Relaxed structures: P42/mnm IrO2(110) on I4/mmm In(001)

1 cell of IrO2(110) on 2 of In(001), with [001] along [100]; the film is strained by +4.7% and +4.6% in the plane and −1.9% along its normal. The learned potential PET-MAD placed the film on the substrate, for up to three pairs of terminations. DFT then relaxed up to 6 Å on each side of the interface, with the rest of the substrate held and the rest of the film rigid, and the same atoms of each slab alone.

The interface (10 In, 8 Ir and 16 O atoms), relaxed in r2SCAN+rVV10:
34
Lattice="3.307 0 0 0 6.614 0 0 0 35.84" pbc="T T F"
In 0.001 3.306 6.704
In 0.001 6.613 6.704
In 1.654 1.648 9.061
In 1.654 4.955 9.061
In 0 0 11.418
In 0 3.307 11.418
In 1.641 1.667 13.683
In 1.639 4.994 13.679
In 3.295 1.89 16.174
In 3.289 4.833 16.175
O 3.285 0.054 17.35
O 1.631 2.09 18.529
Ir 3.285 3.361 18.492
O 1.631 4.632 18.528
Ir 1.631 0.054 18.622
O 3.285 0.055 19.768
O 3.284 3.362 20.504
Ir 3.284 0.055 21.689
O 1.63 1.305 21.684
Ir 1.63 3.362 21.666
O 1.63 5.418 21.683
O 3.284 3.363 22.835
O 3.283 0.053 23.611
Ir 1.63 0.055 24.785
O 1.632 2.107 24.79
Ir 3.284 3.363 24.787
O 1.63 4.618 24.789
O 3.284 0.052 25.941
O 3.284 3.369 26.717
Ir 3.284 0.064 27.84
Ir 1.632 3.37 27.931
O 1.632 1.309 27.971
O 1.632 5.432 27.969
O 3.284 3.374 29.024

The strained slab of P42/mnm IrO2(110) alone (8 Ir and 16 O atoms), relaxed in r2SCAN+rVV10:
24
Lattice="3.307 0 0 0 6.614 0 0 0 25.6" pbc="T T F"
O 3.278 0.061 7.021
Ir 1.625 0.061 8.139
O 1.625 2.118 8.12
O 1.625 4.617 8.12
Ir 3.279 3.368 8.216
O 3.278 0.059 9.322
O 3.279 3.363 10.105
Ir 3.279 0.056 11.246
O 1.626 5.425 11.25
O 1.626 1.301 11.253
Ir 1.625 3.363 11.256
O 3.279 3.364 12.412
O 3.278 0.054 13.188
Ir 1.625 0.056 14.362
O 1.627 2.108 14.367
Ir 3.279 3.364 14.364
O 1.625 4.619 14.367
O 3.279 0.053 15.518
O 3.279 3.37 16.294
Ir 3.279 0.065 17.417
O 1.627 1.31 17.548
Ir 1.627 3.371 17.509
O 1.627 5.433 17.546
O 3.28 3.376 18.602
